Relaxed surfaces of FeCoP (Pnma)

Miller indices refer to the conventional cell with roughly a = 5.7 Å, b = 3.5 Å, c = 6.5 Å. A slab's termination, or an adsorbate's site, needn't be the most stable one. Unless it was free, the lattice is the bulk crystal's, which may come from another functional.

A (112) slab with N added as an adsorbate (Co16Fe16NP16, net moment 45.9 μB), relaxed in r2SCAN with the first 24 atoms held:
49
Lattice="6.727 0 0 -3.1406 8.7775 0 0 0 21.8289" pbc="T T F"
P -0.654 4.325 5.768
Co 0.672 6.053 5.793
P 2.025 2.187 5.877
Co 1.391 0.176 6.32
Fe 3.86 3.777 6.311
Co 3.84 1.175 6.449
Fe -0.447 1.988 6.511
Fe 2.423 8.016 6.483
P 0.096 7.889 6.646
P 2.669 5.714 6.682
Fe -1.735 6.241 6.698
Co 1.319 3.942 6.858
Co -0.897 4.133 8.015
P 0.18 0.185 8.069
P 4.441 2.389 8.08
Fe 2.072 1.822 8.326
Fe 0.813 6.111 8.375
Co 3.344 6.865 8.529
Co -1.076 7.947 8.587
Fe 3.283 4.273 8.735
Fe 1.371 8.722 8.654
P 0.978 3.63 9.034
Co -0.428 1.926 9.146
P -1.516 5.863 9.124
Co 3.995 2.12 10.19
P 1.99 6.972 10.22
P 2.605 0.405 10.3
Fe -2.845 8.541 10.593
Fe -0.895 4.072 10.656
Co 1.576 4.875 10.675
Co 3.867 5.939 10.823
Fe -0.348 6.755 10.853
Fe 1.47 2.204 11.041
P 5.839 1.687 11.27
P 3.418 3.855 11.275
Co 1.34 8.693 11.321
Co 2.255 0.072 12.477
P 0.256 4.925 12.454
Fe 2.189 6.532 12.608
P -2.218 7.065 12.646
Fe 3.962 2.029 12.937
Fe 6.445 0.205 12.978
Co -0.365 2.883 12.999
Co 2.086 3.889 12.967
Fe 4.6 4.712 13.024
P 1.498 1.831 13.462
Co -0.247 6.681 13.483
P 1.084 8.407 13.544
N 4.892 3.199 13.979
